Relaxed structures from a DFT study of the aqueous cleavage of the Si-O bond of Si(OSiH3)2Cl-OSiH3 (a cluster model of SiO2) by HF2⁻; 3 further explicit waters

They can include metastable forms and fragments. Learned potentials proposed many of the starting structures.

The reactants' complex (1 Cl, 2 F, 16 H, 6 O and 4 Si atoms, charge -1, singlet), relaxed in B3LYP-D4 in a continuum of water:
29
pbc="F F F"
Si -0.321 -0.873 -3.121
O -0.154 0.343 -2.007
Si 0.788 1.088 -0.939
Cl 1.755 2.634 -1.922
O 1.888 0.118 -0.304
Si 3.221 -0.841 -0.16
O -0.091 1.728 0.256
Si -1.234 2.867 0.659
F 0.877 -2.284 1.566
F -0.517 -2.377 -0.239
O 0.515 0.087 2.737
O -2.314 -0.024 2.751
O -2.668 -0.87 0.105
H 0.784 -1.846 -2.98
H -0.268 -0.256 -4.468
H -1.635 -1.518 -2.925
H 4.32 -0.226 -0.944
H 2.929 -2.187 -0.696
H 3.607 -0.907 1.265
H -1.164 3.057 2.122
H -2.571 2.38 0.253
H -0.918 4.13 -0.045
H 0.189 -2.329 0.658
H 0.692 -0.789 2.318
H 0.551 0.714 1.996
H -1.86 -1.416 -0.062
H -1.335 0.025 2.823
H -2.467 -0.299 1.819
H -2.6 -0.129 -0.514

The products' complex (1 Cl, 2 F, 16 H, 6 O and 4 Si atoms, charge -1, singlet), relaxed in B3LYP-D4 in a continuum of water:
29
pbc="F F F"
Si 2.733 2.081 0.004
O 1.966 0.627 -0.153
Si 1.404 -0.439 -1.245
Cl 1.554 1.304 -2.953
O -0.181 -0.576 -1.569
Si -1.392 -0.072 -2.57
O -1.181 0.353 1.859
Si -1.01 1.933 1.399
F 2.462 -1.234 -2.178
F 1.389 -1.72 -0.129
O 0.99 -1.034 2.51
O -2.866 -1.575 0.862
O -0.885 -3.435 0.203
H 3.125 2.174 1.43
H 3.951 2.129 -0.836
H 1.838 3.211 -0.322
H -1.646 1.379 -2.453
H -1.101 -0.435 -3.976
H -2.604 -0.804 -2.126
H 0.185 2.527 2.049
H -0.875 2.061 -0.07
H -2.232 2.652 1.831
H -1.601 -2.795 0.419
H -2.309 -0.83 1.192
H -0.367 -0.169 2.115
H -3.255 -1.249 0.036
H 0.758 -1.828 3.016
H -0.11 -2.873 0.026
H 1.259 -1.363 1.629

An intermediate (1 Cl, 2 F, 16 H, 6 O and 4 Si atoms, charge -1, singlet), relaxed in B3LYP-D4 in a continuum of water:
29
pbc="F F F"
Si -1.951 0.412 -3.559
O -1.035 -0.613 -2.644
Si -0.254 -0.528 -1.205
Cl 0.35 -2.859 -1.53
O 1.359 -0.191 -1.171
Si 2.326 0.922 -1.918
O -0.985 -0.956 0.19
Si -1.509 -2.258 1.054
F -1.201 1.321 3.179
F -0.684 1.134 -0.988
O 0.184 2.143 1.401
O 2.137 0.28 1.658
O 0.569 -0.766 3.678
H -2.369 -0.348 -4.76
H -1.166 1.597 -3.978
H -3.156 0.853 -2.816
H 2.357 2.187 -1.147
H 3.691 0.353 -1.983
H 1.822 1.189 -3.286
H -2.397 -3.121 0.242
H -0.389 -3.052 1.605
H -2.297 -1.7 2.18
H -0.206 1.896 0.535
H -0.635 1.696 2.394
H 0.986 1.555 1.48
H 1.954 -0.211 0.837
H 1.653 -0.204 2.369
H -0.122 -0.073 3.628
H 0.97 -0.656 4.554

An intermediate (1 Cl, 2 F, 16 H, 6 O and 4 Si atoms, charge -1, singlet), relaxed in B3LYP-D4 in a continuum of water:
29
pbc="F F F"
Si 1.029 -0.115 2.52
O 1.4 0.567 1.064
Si 1.333 0.29 -0.541
Cl 3.465 0.991 -0.85
O 1.649 -1.178 -1.19
Si 2.859 -2.138 -1.785
O -0.435 -0.258 -0.434
Si -1.033 -1.773 -0.881
F 0.829 1.535 -1.453
F -1.971 1.363 0.365
O -1.958 2.51 -2.111
O -3.752 -0.058 1.815
O -0.425 3.16 1.689
H 1.704 -1.431 2.63
H 1.522 0.798 3.574
H -0.434 -0.302 2.655
H 3.921 -2.333 -0.773
H 3.425 -1.56 -3.024
H 2.22 -3.438 -2.091
H -0.841 -2.004 -2.326
H -0.396 -2.831 -0.072
H -2.477 -1.695 -0.566
H -1.152 0.487 -0.054
H -2.077 2.151 -1.206
H -1.03 2.305 -2.304
H -3.736 -0.928 1.39
H -3.113 0.477 1.292
H 0.474 2.888 1.449
H -1.002 2.52 1.217
